Relaxed structures from a DFT study of these cases:
- the reaction O-H* + HfCp(NMe2)3 → O-Hf(C5H5)(NMe2)2* + HNMe2 (HfCp(NMe2)3 = (cyclopentadienyl)tris(dimethylamido)hafnium) at a full inhibitor layer of acetic acid (bound by AcOH + OH* → C2H3O2* + H2O; 3.4 per nm²), less one molecule per cell, on amorphous SiO2 with 4.1 OH per nm²
- (cyclopentadienyl)tris(dimethylamido)hafnium adsorbed on a full inhibitor layer of acetic acid (bound by AcOH + OH* → C2H3O2* + H2O; 3.4 per nm²), less one molecule per cell, on amorphous SiO2 with 4.1 OH per nm²
- the reaction [C2H3O2]* + HfCp(NMe2)3 → NMe2* + [C2H3O2]Hf(C5H5)(NMe2)2 (HfCp(NMe2)3 = (cyclopentadienyl)tris(dimethylamido)hafnium) at a full inhibitor layer of acetic acid (bound by AcOH + OH* → C2H3O2* + H2O; 3.4 per nm²) on amorphous SiO2 with 4.1 OH per nm²
- the reaction [C2H3O2]* + HfCp(NMe2)3 → NMe2* + [C2H3O2]Hf(C5H5)(NMe2)2 (HfCp(NMe2)3 = (cyclopentadienyl)tris(dimethylamido)hafnium) at a full inhibitor layer of acetic acid (bound by AcOH + OH* → C2H3O2* + H2O; 3.4 per nm²), less one molecule per cell, on amorphous SiO2 with 4.1 OH per nm²
- the reaction O-H* + HfCp(NMe2)3 → O-Hf(C5H5)(NMe2)2* + HNMe2 (HfCp(NMe2)3 = (cyclopentadienyl)tris(dimethylamido)hafnium) at a full inhibitor layer of acetic acid (bound by AcOH + OH* → C2H3O2* + H2O; 3.4 per nm²) on amorphous SiO2 with 4.1 OH per nm²
- (cyclopentadienyl)tris(dimethylamido)hafnium adsorbed on a full inhibitor layer of acetic acid (bound by AcOH + OH* → C2H3O2* + H2O; 3.4 per nm²) on amorphous SiO2 with 4.1 OH per nm²

They can include metastable forms and reference structures, such as a clean host or a free molecule. Learned potentials proposed many of the starting structures, and made any amorphous part.

A slab (C21H45HfN3O65Si29), relaxed in r2SCAN+rVV10 with the first 34 atoms held:
164
Lattice="12.0481 0 0 -0.1842 12.0409 0 0 0 30" pbc="T T F"
H 6.495 8.504 6
H 1.397 2.37 6.221
H 5.891 4.253 6.189
H 11.44 11.547 6.235
O 0.269 11.591 6.618
O 0.771 2.226 6.933
O 8.161 3.645 7.092
H 10.633 4.226 7.212
Si 6.606 3.958 7.436
Si 6.571 8.685 7.449
Si 0.771 0.764 7.654
O 7.192 10.182 7.744
H 2.94 4.14 7.884
Si 9.444 3.98 8.027
O 5.941 2.668 8.148
O 7.549 7.546 8.092
O 5.076 8.57 8.086
O 2.237 0.405 8.21
O 6.488 5.182 8.481
O 9.145 0.083 8.704
O 11.695 0.874 8.784
O 9.067 5.368 8.81
O 3.884 10.753 8.875
O 9.703 2.679 8.951
Si 7.654 6.183 8.968
Si 7.948 10.878 9.001
Si 3.326 0.06 9.346
Si 10.2 1.178 9.301
Si 4.285 9.267 9.312
O 8.806 9.659 9.647
O 2.968 8.441 9.835
O 6.863 11.426 10.101
O 5.329 9.28 10.562
O 2.308 11.819 10.685
Si 3.033 4.313 9.324
O 3.103 5.908 9.427
Si 5.355 2.509 9.648
O 4.475 1.158 9.658
O 4.381 3.733 10
O 1.812 3.654 10.162
Si 2.867 7.015 10.55
O 7.374 6.373 10.57
O 6.563 2.635 10.728
O 10.322 1.085 10.91
O 1.4 6.731 11.176
Si 9.178 9.44 11.221
O 11.744 3.264 11.533
O 10.671 9.967 11.471
O 4.109 7.049 11.6
O 9.074 3.185 11.715
Si 1.309 3.34 11.67
Si 7.104 11.477 11.706
O 8.983 7.94 11.769
Si 10.471 2.364 11.903
Si 7.627 2.481 11.919
Si 4.954 8.423 11.927
Si 7.664 7.017 12.044
Si 1.959 0.298 12.116
O 7.878 0.89 12.105
O 8.192 10.375 12.087
O 1.961 1.943 12.212
O 0.247 11.869 12.24
O 6.391 7.95 12.476
O 1.651 4.604 12.664
Si 1.142 6.169 12.675
Si 11.384 10.65 12.746
O 5.845 11.223 12.685
O 3.971 9.298 12.862
O 11.653 6.236 13.208
O 2.662 11.589 13.225
O 7.911 6.001 13.298
O 10.708 1.884 13.434
O 7.134 2.976 13.389
O 0.213 9.457 13.376
O 1.901 7.278 13.591
H 4.948 6.117 13.78
O 10.267 11.308 13.762
Si 3.315 10.294 13.965
Si 1.13 8.516 14.33
Si 5.83 11.395 14.313
Si 10.177 0.724 14.417
O 6.082 0.932 14.594
Si 7.279 1.972 14.651
Si 11.206 6.596 14.746
O 8.68 1.195 14.83
H 4.61 3.079 14.802
C 5.198 6.134 14.843
O 9.68 7.022 14.835
Si 8.172 6.382 14.924
O 2.261 9.498 14.905
O 7.16 10.623 14.893
O 4.438 10.929 14.92
H 5.885 5.315 15.041
H 0.94 2.723 15.115
O 0.878 0.104 15.232
C 5.778 7.479 15.182
O 7.119 7.64 15.155
O 0.071 7.811 15.341
H 4.272 6.005 15.398
O 5.071 8.44 15.355
O 11.468 5.176 15.579
H 9.465 9.987 15.678
C 0.667 4.68 15.809
O 1.661 5.359 15.767
O 10.874 0.667 15.924
C 4.583 3.013 15.89
O 7.024 2.872 15.995
C 0.073 0.171 16.126
H 4.342 1.976 16.137
C 0.665 3.212 16.054
O 8.06 5.416 16.173
C 7.54 10.774 16.19
H 3.827 3.688 16.282
H 11.733 2.857 16.351
C 5.902 3.365 16.491
C 8.766 9.996 16.513
H 8.466 8.96 16.681
H 1.421 2.955 16.794
O 6.926 11.476 16.956
H 9.072 3.705 17.052
H 10.168 6.267 17.151
H 3.937 7.32 17.279
H 9.218 10.392 17.419
O 5.981 4.089 17.469
H 10.342 7.997 17.476
H 5.513 8.969 17.508
C 0.118 11.771 17.532
H 11.654 10.816 17.677
H 1.181 11.629 17.708
H 9.278 1.471 17.818
H 4.238 5.641 17.758
N 5.904 6.938 17.931
C 10.171 7.013 17.937
C 4.476 6.678 17.989
H 7.62 2.004 18.11
N 9.056 3.575 18.062
H 10.876 4.644 18.103
H 11.919 0.439 18.239
C 6.076 8.353 18.22
H 7.12 8.643 18.177
C 8.657 2.188 18.365
Hf 7.411 5.557 18.414
H 11.04 2.915 18.462
C 10.407 3.8 18.597
H 11.039 6.824 18.591
N 8.93 6.959 18.674
H 4.064 6.905 18.989
H 5.699 8.609 19.227
H 9.222 8.956 19.275
H 8.784 2.006 19.431
H 10.351 4.016 19.664
C 9.003 7.97 19.714
H 6.283 2.817 19.879
H 4.66 4.932 19.938
C 6.548 3.807 20.217
C 5.691 4.922 20.25
H 8.072 8.068 20.266
H 9.814 7.761 20.43
C 7.81 4.214 20.694
C 6.423 6.025 20.74
H 8.675 3.588 20.831
H 6.039 7.026 20.877
C 7.732 5.582 21.019
H 8.537 6.171 21.423

A slab (C10H22O65Si29), relaxed in r2SCAN+rVV10 with the first 34 atoms held:
126
Lattice="12.0481 0 0 -0.1842 12.0409 0 0 0 27.5" pbc="T T F"
H 6.495 8.504 6
H 1.397 2.37 6.221
H 5.891 4.253 6.189
H 11.44 11.547 6.235
O 0.269 11.591 6.618
O 0.771 2.226 6.933
O 8.161 3.645 7.092
H 10.633 4.226 7.212
Si 6.606 3.958 7.436
Si 6.571 8.685 7.449
Si 0.771 0.764 7.654
O 7.192 10.182 7.743
H 2.94 4.14 7.884
Si 9.444 3.98 8.027
O 5.941 2.668 8.148
O 7.549 7.546 8.092
O 5.076 8.57 8.086
O 2.237 0.405 8.21
O 6.488 5.182 8.481
O 9.145 0.083 8.704
O 11.695 0.874 8.784
O 9.067 5.368 8.81
O 3.884 10.753 8.875
O 9.703 2.679 8.951
Si 7.654 6.183 8.968
Si 7.948 10.878 9
Si 3.326 0.06 9.347
Si 10.2 1.178 9.301
Si 4.285 9.267 9.312
O 8.806 9.659 9.647
O 2.968 8.441 9.835
O 6.863 11.426 10.101
O 5.329 9.28 10.562
O 2.308 11.819 10.685
Si 3.011 4.296 9.333
O 2.988 5.891 9.475
O 4.474 1.167 9.663
Si 5.364 2.519 9.665
O 4.387 3.753 9.988
O 1.811 3.583 10.16
O 7.315 6.448 10.52
Si 2.845 7.026 10.585
O 6.554 2.648 10.785
O 10.331 1.082 10.905
Si 9.199 9.465 11.215
O 1.411 6.798 11.317
O 10.691 9.977 11.475
O 11.75 3.251 11.568
O 4.132 7.03 11.582
Si 1.324 3.301 11.683
O 9.01 7.953 11.734
Si 7.105 11.475 11.714
Si 10.492 2.32 11.931
O 9.074 3.16 11.863
Si 4.965 8.401 11.919
Si 7.599 2.438 12.003
Si 7.655 7.089 11.959
Si 2.007 0.279 12.14
O 7.932 0.868 12.054
O 8.19 10.363 12.088
O 1.977 1.914 12.228
O 0.31 11.81 12.279
O 6.407 7.977 12.487
O 1.712 4.568 12.65
Si 1.188 6.109 12.775
Si 11.445 10.59 12.763
O 5.878 11.301 12.757
O 3.982 9.24 12.88
O 7.93 5.936 13.046
O 2.762 11.586 13.23
O 0.289 9.356 13.304
O 10.767 1.794 13.429
O 11.723 6.102 13.387
O 7.093 2.824 13.5
H 9.323 3.886 13.698
O 1.94 7.164 13.771
O 10.369 11.213 13.833
Si 3.362 10.274 13.966
Si 10.248 0.649 14.438
Si 1.155 8.483 14.358
Si 5.912 11.361 14.406
Si 8.539 5.729 14.525
O 9.267 4.281 14.578
O 8.727 1.033 14.782
Si 7.356 1.905 14.833
O 6.151 0.846 14.903
Si 11.259 6.546 14.898
O 9.677 6.843 14.862
O 2.289 9.484 14.905
O 7.257 10.54 14.867
O 4.549 10.722 14.949
O 0.985 0.212 15.177
O 6.845 7.818 15.229
O 0.05 7.861 15.383
H 9.223 9.185 15.528
O 7.363 5.702 15.693
O 10.985 0.726 15.926
O 11.675 5.301 15.899
C 6.625 6.826 15.88
C 0.234 0.368 16.105
O 7.457 2.744 16.23
C 7.528 10.329 16.184
C 8.868 9.707 16.409
O 5.325 3.409 16.479
H 4.936 5.84 16.704
H 9.567 10.511 16.66
C 6.431 3.294 16.932
C 5.577 6.695 16.927
H 10.908 2.872 17.033
C 11.007 4.962 17.03
H 5.005 7.617 16.98
O 6.765 10.669 17.051
H 8.815 9.033 17.262
H 0.471 3.491 17.402
C 0.585 0.158 17.541
O 10.133 5.647 17.499
C 11.456 3.648 17.574
H 1.664 0.172 17.662
H 0.022 11.218 17.84
H 6.053 6.5 17.89
H 0.103 0.898 18.177
H 7.71 4.421 18.192
C 6.888 3.709 18.292
H 11.207 3.581 18.63
H 7.28 2.838 18.82
H 6.065 4.142 18.851

A slab (C21H45HfN3O65Si29), relaxed in r2SCAN+rVV10 with the first 34 atoms held:
164
Lattice="12.0481 0 0 -0.1842 12.0409 0 0 0 30" pbc="T T F"
H 6.495 8.504 6
H 1.397 2.37 6.221
H 5.891 4.253 6.189
H 11.44 11.547 6.236
O 0.269 11.591 6.618
O 0.771 2.226 6.933
O 8.161 3.645 7.092
H 10.633 4.226 7.212
Si 6.606 3.958 7.436
Si 6.571 8.685 7.449
Si 0.771 0.764 7.654
O 7.192 10.182 7.744
H 2.94 4.14 7.884
Si 9.444 3.98 8.027
O 5.941 2.668 8.148
O 7.549 7.546 8.092
O 5.076 8.57 8.086
O 2.237 0.405 8.21
O 6.488 5.182 8.481
O 9.145 0.083 8.704
O 11.695 0.874 8.784
O 9.067 5.368 8.81
O 3.884 10.753 8.875
O 9.703 2.679 8.951
Si 7.654 6.183 8.968
Si 7.948 10.878 9.001
Si 3.326 0.06 9.346
Si 10.2 1.178 9.301
Si 4.285 9.267 9.312
O 8.806 9.659 9.647
O 2.968 8.441 9.835
O 6.863 11.426 10.101
O 5.329 9.28 10.562
O 2.308 11.819 10.685
Si 3.011 4.3 9.335
O 3.001 5.893 9.486
O 4.475 1.164 9.662
Si 5.36 2.517 9.659
O 4.383 3.747 9.992
O 1.804 3.589 10.156
O 7.325 6.455 10.521
Si 2.846 7.03 10.596
O 6.56 2.64 10.765
O 10.337 1.08 10.904
Si 9.215 9.487 11.21
O 1.411 6.793 11.32
O 10.693 10.037 11.464
O 11.76 3.245 11.594
O 4.137 7.041 11.593
Si 1.336 3.31 11.686
O 9.043 7.972 11.713
Si 7.105 11.467 11.714
O 9.075 3.149 11.847
Si 10.497 2.313 11.936
Si 7.697 7.101 11.95
Si 4.982 8.405 11.93
Si 7.6 2.427 11.981
Si 2.014 0.289 12.141
O 7.934 0.859 12.054
O 8.191 10.36 12.092
O 2.003 1.925 12.226
O 0.313 11.843 12.315
O 6.431 7.968 12.497
O 1.738 4.575 12.647
Si 1.179 6.111 12.786
Si 11.446 10.611 12.773
O 5.878 11.283 12.754
O 4.006 9.246 12.899
O 8.032 5.973 13.034
O 2.769 11.599 13.23
O 0.282 9.364 13.28
O 10.751 1.778 13.433
O 11.724 6.06 13.405
O 7.064 2.821 13.461
H 9.251 3.907 13.57
O 1.924 7.186 13.765
H 5.501 5.012 13.859
O 10.371 11.215 13.86
Si 3.353 10.278 13.971
H 4.212 6.147 14.379
Si 1.124 8.495 14.363
Si 5.9 11.352 14.401
Si 10.236 0.651 14.461
O 9.261 4.219 14.487
Si 8.584 5.693 14.539
H 0.012 3.707 14.669
C 5.083 5.579 14.693
O 8.71 1.038 14.802
Si 7.351 1.932 14.812
O 6.162 0.847 14.861
O 2.257 9.513 14.889
O 7.189 10.446 14.883
Si 11.347 6.455 14.975
O 9.739 6.738 14.988
O 4.523 10.76 14.961
O 0.981 0.277 15.336
C 6.118 6.486 15.265
O 0.01 7.894 15.373
H 4.787 4.861 15.464
O 7.307 5.847 15.534
O 5.98 7.65 15.52
C 0.058 3.887 15.742
H 9.417 9.575 15.752
H 4.229 2.106 15.852
O 10.927 0.744 15.962
N 11.947 5.298 16.038
O 7.26 2.878 16.116
H 1.035 3.544 16.108
C 0.179 0.466 16.217
H 11.313 3.298 16.214
H 3.553 7.664 16.185
C 7.466 10.321 16.211
H 8.268 8.392 16.347
H 2.771 6.101 16.508
C 8.618 9.419 16.476
H 2.864 1.611 16.812
C 3.924 1.864 16.87
C 3.068 7.049 16.952
O 6.812 10.902 17.043
H 4.5 1.013 17.226
C 8.114 2.997 17.201
O 8.853 3.934 17.291
H 2.154 7.583 17.263
O 3.521 4.157 17.448
C -0.077 5.57 17.469
H 8.967 9.554 17.496
C 0.465 0.448 17.682
H 8 0.925 17.714
C 4.108 3.062 17.734
H 11.868 6.64 17.659
H 1.458 0.049 17.867
H 0.882 5.247 17.891
H 4.8 8.779 17.942
H 11.158 5.044 17.983
H 6.659 7.174 18.021
H 0.396 1.472 18.061
N 3.955 6.849 18.075
C 7.941 1.903 18.195
H 8.121 6.201 18.231
H 11.573 11.903 18.205
H 6.934 1.985 18.614
C 7.243 6.611 18.748
C 4.288 8.134 18.669
O 4.847 3.045 18.764
H 8.683 1.994 18.984
H 3.387 8.667 19.014
Hf 4.441 5.224 19.193
N 6.452 5.543 19.334
H 7.607 7.31 19.519
H 4.962 8.02 19.523
H 8.187 4.422 19.751
H 1.639 3.915 20.009
C 7.271 4.765 20.248
H 1.784 6.589 20.184
C 2.405 4.476 20.524
H 6.736 3.881 20.606
C 2.475 5.885 20.622
H 7.578 5.356 21.125
C 3.512 3.931 21.224
H 3.754 2.883 21.306
C 3.643 6.209 21.351
H 3.982 7.204 21.596
C 4.277 4.998 21.729
H 5.191 4.916 22.296

A slab (C10H25NO63Si29), relaxed in r2SCAN+rVV10 with the first 34 atoms held:
128
Lattice="12.0481 0 0 -0.1842 12.0409 0 0 0 30" pbc="T T F"
H 6.495 8.504 6
H 1.397 2.37 6.221
H 5.891 4.253 6.189
H 11.44 11.547 6.235
O 0.269 11.591 6.618
O 0.771 2.226 6.933
O 8.161 3.645 7.092
H 10.633 4.226 7.212
Si 6.606 3.958 7.436
Si 6.571 8.685 7.449
Si 0.771 0.764 7.654
O 7.192 10.182 7.744
H 2.94 4.14 7.884
Si 9.444 3.98 8.027
O 5.941 2.668 8.148
O 7.549 7.546 8.092
O 5.076 8.57 8.086
O 2.237 0.405 8.21
O 6.488 5.182 8.481
O 9.145 0.083 8.704
O 11.695 0.874 8.784
O 9.067 5.368 8.81
O 3.884 10.753 8.875
O 9.703 2.679 8.951
Si 7.654 6.183 8.968
Si 7.948 10.878 9.001
Si 3.326 0.06 9.346
Si 10.2 1.178 9.301
Si 4.285 9.267 9.312
O 8.806 9.659 9.647
O 2.968 8.441 9.835
O 6.863 11.426 10.101
O 5.329 9.28 10.562
O 2.308 11.819 10.685
Si 3.013 4.299 9.334
O 3.007 5.892 9.483
O 4.476 1.163 9.662
Si 5.362 2.515 9.66
O 4.384 3.746 9.992
O 1.806 3.59 10.157
O 7.314 6.459 10.517
Si 2.849 7.028 10.592
O 6.558 2.639 10.772
O 10.336 1.083 10.903
Si 9.208 9.484 11.212
O 1.411 6.79 11.311
O 10.689 10.022 11.469
O 11.758 3.247 11.591
O 4.136 7.041 11.593
Si 1.334 3.306 11.685
O 9.033 7.969 11.714
Si 7.102 11.473 11.715
O 9.074 3.157 11.847
Si 10.493 2.318 11.932
Si 7.687 7.099 11.947
Si 4.979 8.406 11.931
O 7.944 0.861 12.048
Si 7.603 2.427 11.985
Si 2.007 0.284 12.14
O 8.181 10.357 12.093
O 1.998 1.921 12.226
O 0.302 11.844 12.292
O 6.424 7.965 12.507
O 1.732 4.573 12.649
Si 1.175 6.11 12.775
Si 11.449 10.609 12.767
O 5.874 11.312 12.758
O 4.011 9.249 12.902
O 8.017 5.962 13.023
O 2.751 11.581 13.227
O 0.303 9.374 13.276
O 10.742 1.782 13.429
O 11.714 6.071 13.38
O 7.078 2.814 13.471
H 9.228 3.914 13.62
H 5.472 5.145 13.749
O 1.924 7.176 13.761
O 10.373 11.209 13.856
Si 3.353 10.274 13.978
Si 1.134 8.492 14.357
Si 5.888 11.376 14.408
Si 10.241 0.646 14.453
O 9.228 4.25 14.528
Si 8.561 5.732 14.538
H 11.959 3.709 14.644
H 4.11 5.891 14.63
C 5.103 5.46 14.727
O 8.712 1.02 14.802
Si 7.358 1.923 14.823
O 6.149 0.866 14.887
Si 11.336 6.471 14.948
O 2.273 9.49 14.903
O 7.164 10.448 14.883
O 9.734 6.768 14.955
O 4.515 10.776 14.963
O 0.981 0.318 15.22
C 6.039 6.461 15.322
H 5.082 4.568 15.356
O 0.013 7.897 15.362
O 7.305 5.973 15.537
O 5.756 7.578 15.649
C -0.013 3.892 15.713
H 9.355 9.434 15.677
O 10.957 0.763 15.944
N 11.937 5.306 16.006
C 0.233 0.539 16.138
O 7.308 2.892 16.117
H 0.955 3.506 16.058
H 11.233 3.329 16.206
C 7.505 10.366 16.202
H 8.141 8.38 16.377
C 8.586 9.375 16.445
O 6.958 11.043 17.036
C 8.161 3.057 17.19
O 8.704 4.107 17.372
C -0.033 5.589 17.432
H 9.002 9.515 17.439
H 8.814 1.071 17.523
C 0.611 0.612 17.579
H -0.088 6.662 17.615
H 1.668 0.393 17.697
H 0.921 5.229 17.834
H 0.384 1.61 17.959
H 11.199 5.1 17.977
C 8.27 1.851 18.06
H -0.177 11.947 18.152
H 7.285 1.438 18.275
H 8.801 2.103 18.974

A molecule (C11H20HfN2O2), relaxed in r2SCAN+rVV10:
36
C11H20HfN2O2
C -1.413 -1.627 -3.533
C -0.982 -1.006 -2.246
O -1.011 0.246 -2.076
O -0.597 -1.734 -1.275
H -0.77 -2.471 -3.777
H -1.415 -0.892 -4.333
H -2.427 -2.013 -3.406
Hf -0.247 0.029 0.035
C -2.468 1.31 0.225
C -2.721 -0.023 0.638
C -2.008 -0.254 1.835
C -1.287 0.922 2.142
C -1.577 1.891 1.147
H -2.845 1.774 -0.673
H -3.351 -0.736 0.127
H -1.983 -1.177 2.395
H -0.648 1.068 2.999
H -1.175 2.891 1.104
C 1.53 -0.806 2.28
N 0.938 -1.288 1.046
C 1.201 -2.7 0.883
H 1.432 0.278 2.376
H 1.076 -1.272 3.169
H 2.607 -1.027 2.31
H 2.282 -2.897 0.84
H 0.806 -3.282 1.731
H 0.747 -3.076 -0.031
C 2.645 1.26 -0.206
N 1.22 1.359 -0.441
C 0.897 2.625 -1.074
H 2.898 0.288 0.214
H 3.206 1.383 -1.143
H 3.001 2.042 0.483
H -0.166 2.688 -1.313
H 1.448 2.744 -2.017
H 1.157 3.481 -0.433

A slab (C19H43HfN3O64Si29), relaxed in r2SCAN+rVV10 with the first 34 atoms held:
159
Lattice="12.0481 0 0 -0.1842 12.0409 0 0 0 30" pbc="T T F"
H 6.495 8.504 6
H 1.397 2.37 6.221
H 5.891 4.253 6.189
H 11.44 11.547 6.236
O 0.269 11.591 6.618
O 0.771 2.226 6.933
O 8.161 3.645 7.092
H 10.633 4.226 7.212
Si 6.606 3.958 7.436
Si 6.571 8.685 7.449
Si 0.771 0.764 7.654
O 7.192 10.182 7.744
H 2.94 4.14 7.884
Si 9.444 3.98 8.027
O 5.941 2.668 8.148
O 7.549 7.546 8.092
O 5.076 8.57 8.086
O 2.237 0.405 8.21
O 6.488 5.182 8.481
O 9.145 0.083 8.704
O 11.695 0.874 8.784
O 9.067 5.368 8.81
O 3.884 10.753 8.875
O 9.703 2.679 8.951
Si 7.654 6.183 8.968
Si 7.948 10.878 9.001
Si 3.326 0.06 9.346
Si 10.2 1.178 9.301
Si 4.285 9.267 9.312
O 8.806 9.659 9.647
O 2.968 8.441 9.835
O 6.863 11.426 10.101
O 5.329 9.28 10.562
O 2.308 11.819 10.685
Si 2.995 4.296 9.33
O 2.978 5.889 9.492
O 4.47 1.166 9.662
Si 5.35 2.524 9.656
O 4.368 3.751 9.986
O 1.788 3.561 10.126
O 7.3 6.471 10.513
Si 2.836 7.031 10.596
O 6.533 2.656 10.767
O 10.342 1.099 10.904
Si 9.207 9.487 11.216
O 1.409 6.812 11.335
O 10.69 10.018 11.491
O 11.74 3.28 11.571
O 4.133 7.042 11.591
O 9.048 3.178 11.747
Si 1.311 3.311 11.659
O 9.012 7.973 11.734
Si 7.108 11.485 11.713
Si 10.46 2.366 11.922
Si 7.67 7.092 11.948
Si 4.973 8.409 11.924
Si 7.605 2.464 11.959
Si 2.014 0.293 12.137
O 7.906 0.885 12.053
O 8.197 10.379 12.095
O 1.972 1.923 12.212
O 0.335 11.809 12.363
O 6.409 7.957 12.527
O 1.759 4.577 12.595
Si 1.217 6.102 12.798
Si 11.432 10.599 12.805
O 5.888 11.264 12.758
O 4 9.253 12.897
O 7.982 5.917 13.001
O 0.236 9.335 13.339
O 2.773 11.628 13.251
O 10.725 1.813 13.405
O 7.07 2.854 13.448
O 11.749 6.069 13.403
H 5.768 4.836 13.844
O 1.962 7.201 13.753
O 10.394 11.246 13.89
Si 3.358 10.292 13.97
H 4.99 6.358 14.261
Si 1.152 8.483 14.377
Si 5.9 11.371 14.401
Si 10.269 0.7 14.478
O 9.25 4.23 14.539
Si 8.575 5.689 14.479
C 5.256 5.368 14.643
O 6.131 0.875 14.823
O 8.699 1.024 14.765
Si 7.355 1.914 14.752
O 9.688 6.821 14.847
H 4.343 4.849 14.923
Si 11.274 6.527 14.901
O 2.256 9.537 14.887
O 7.168 10.468 14.945
O 4.536 10.747 14.963
H 9.501 3.876 15.415
O 1.458 4.748 15.446
O 0.07 7.823 15.402
O 7.419 5.891 15.623
C 6.128 5.554 15.84
H 9.555 9.829 15.81
O 11.077 0.822 15.871
O 7.235 2.822 16.119
O 11.44 5.347 16.057
H 3.05 6.346 16.124
C 0.533 4.635 16.217
C 7.605 10.544 16.24
H 8.424 8.588 16.298
H 10.717 1.471 16.487
H 5.045 8.121 16.499
C 8.738 9.614 16.5
H 3.563 3.992 16.907
C 3.152 7.032 16.948
O 9.3 3 16.965
O 5.747 5.489 16.982
O 7.098 11.295 17.035
H 0.838 2.751 17.122
C 8.097 2.927 17.151
C 4.197 7.962 17.15
H 4.785 2.823 17.427
C 0.512 3.748 17.416
H 9.069 9.711 17.53
C 3.88 3.365 17.741
H 3.104 2.602 17.895
H 11.578 3.718 17.878
C 2.241 7.17 18.023
H 1.253 4.123 18.128
H 1.331 6.605 18.169
H 6.693 8.215 18.211
C 3.935 8.671 18.344
C 7.429 2.965 18.47
H 6.698 3.783 18.495
H 8.016 7.071 18.474
H 6.864 2.037 18.592
H 4.558 9.442 18.774
N 4.086 4.145 18.949
C 2.726 8.182 18.883
Hf 4.371 6.208 19.044
C 7.194 7.617 18.972
H 8.161 3.073 19.263
N 6.273 6.715 19.62
H 7.658 8.311 19.692
H 2.267 8.503 19.806
H 4.994 2.522 19.974
C 4.174 3.249 20.088
H 3.253 2.656 20.205
H 7.801 5.402 20.281
H 2.058 4.995 20.538
C 6.949 5.981 20.67
H 4.339 3.809 21.008
N 3.676 6.26 20.979
H 6.264 5.29 21.166
C 2.363 5.734 21.283
H 1.593 6.525 21.31
H 7.353 6.66 21.438
H 5.045 7.654 21.736
C 4.066 7.236 21.971
H 3.349 8.074 22.03
H 2.344 5.241 22.267
H 4.109 6.791 22.977

A slab (C19H43HfN3O64Si29), relaxed in r2SCAN+rVV10 with the first 34 atoms held:
159
Lattice="12.0481 0 0 -0.1842 12.0409 0 0 0 30" pbc="T T F"
H 6.495 8.504 6
H 1.397 2.37 6.221
H 5.891 4.253 6.189
H 11.44 11.547 6.236
O 0.269 11.591 6.618
O 0.771 2.226 6.933
O 8.161 3.645 7.092
H 10.633 4.226 7.212
Si 6.606 3.958 7.436
Si 6.571 8.685 7.449
Si 0.771 0.764 7.654
O 7.192 10.182 7.744
H 2.94 4.14 7.884
Si 9.444 3.98 8.027
O 5.941 2.668 8.148
O 7.549 7.546 8.092
O 5.076 8.57 8.086
O 2.237 0.405 8.21
O 6.488 5.182 8.481
O 9.145 0.083 8.704
O 11.695 0.874 8.784
O 9.067 5.368 8.81
O 3.884 10.753 8.875
O 9.703 2.679 8.951
Si 7.654 6.183 8.968
Si 7.948 10.878 9.001
Si 3.326 0.06 9.346
Si 10.2 1.178 9.301
Si 4.285 9.267 9.312
O 8.806 9.659 9.647
O 2.968 8.441 9.835
O 6.863 11.426 10.101
O 5.329 9.28 10.562
O 2.308 11.819 10.685
Si 3.001 4.3 9.326
O 3.015 5.895 9.462
O 4.472 1.163 9.663
Si 5.351 2.522 9.655
O 4.367 3.745 9.988
O 1.787 3.587 10.129
O 7.32 6.459 10.524
Si 2.848 7.021 10.578
O 6.54 2.662 10.757
O 10.34 1.105 10.906
Si 9.201 9.487 11.218
O 1.413 6.77 11.29
O 10.68 10.03 11.492
O 11.742 3.283 11.573
O 4.136 7.038 11.583
Si 1.313 3.319 11.66
O 9.011 7.976 11.745
Si 7.107 11.492 11.709
O 9.047 3.183 11.761
Si 10.46 2.37 11.927
Si 4.974 8.403 11.92
Si 7.598 2.476 11.96
Si 7.675 7.084 11.965
Si 2.007 0.296 12.132
O 7.897 0.894 12.053
O 8.191 10.384 12.096
O 1.971 1.925 12.203
O 0.327 11.816 12.363
O 6.41 7.959 12.522
O 1.766 4.571 12.611
O 5.877 11.268 12.743
Si 1.231 6.106 12.774
Si 11.412 10.615 12.808
O 4 9.255 12.888
O 7.982 5.938 13.053
O 2.763 11.629 13.249
O 10.733 1.82 13.412
O 7.04 2.872 13.439
O 11.765 6.065 13.38
O 0.202 9.352 13.358
O 1.968 7.249 13.68
O 10.375 11.262 13.894
Si 3.354 10.289 13.955
H 5.585 4.833 14.094
H 5.147 6.512 14.354
Si 1.144 8.487 14.353
Si 5.886 11.386 14.379
Si 10.241 0.714 14.479
Si 8.554 5.707 14.544
O 9.182 4.22 14.601
O 8.671 1.046 14.732
Si 7.325 1.933 14.742
O 6.1 0.889 14.799
C 5.204 5.535 14.839
Si 11.313 6.483 14.894
O 9.731 6.782 14.889
O 2.248 9.541 14.876
O 7.144 10.485 14.948
O 4.528 10.755 14.95
H 4.216 5.235 15.178
O 0.104 7.787 15.394
H 9.475 3.884 15.468
O 1.66 5.06 15.48
O 7.432 5.975 15.696
H 9.41 9.519 15.836
O 11.016 0.837 15.894
O 11.539 5.251 15.987
C 6.138 5.623 16.001
O 7.196 2.807 16.128
C 0.722 4.697 16.149
C 7.609 10.567 16.228
H 3.262 7.504 16.309
H 8.092 8.51 16.397
H 2.41 11.984 16.352
H 10.59 1.45 16.51
C 8.575 9.479 16.538
H 0.579 2.665 16.634
H 5.344 8.757 16.69
O 9.246 2.895 17.028
O 7.255 11.439 16.982
O 5.843 5.459 17.15
H 0.355 10.369 17.129
C 8.038 2.843 17.18
C 0.758 3.607 17.16
C 2.859 0.182 17.372
C 3.029 7.622 17.381
H 4.894 11.972 17.385
H 1.944 7.649 17.493
H 1.75 3.546 17.603
H 11.429 8.993 17.65
H 8.931 9.579 17.558
C 5.064 8.801 17.758
C 4.169 0.174 17.915
H -0.015 3.729 17.916
H 3.413 6.716 17.875
N 3.626 8.821 17.928
C -0.135 9.918 17.996
H 5.515 7.923 18.244
H 5.527 9.696 18.185
H 0.886 0.623 18.301
H 11.113 10.607 18.318
C 1.96 0.552 18.397
H 6.674 1.98 18.531
C 7.329 2.852 18.481
H 6.688 3.736 18.51
Hf 2.736 10.304 19.014
N 0.808 9.646 19.059
C 4.071 0.535 19.278
H 8.04 2.859 19.301
C 2.707 0.768 19.576
H 11.756 8.029 19.86
H 4.892 0.593 19.979
C 0.152 8.988 20.169
H 3.664 7.844 20.327
H 2.299 1.047 20.537
H 11.381 9.602 20.578
N 3.408 9.86 20.895
H 0.861 8.793 20.974
C 3.783 8.486 21.2
H 4.831 8.423 21.531
H 3.334 11.717 21.885
H 3.165 8.077 22.013
C 3.599 10.678 22.072
H 4.644 10.649 22.417
H 2.98 10.322 22.91
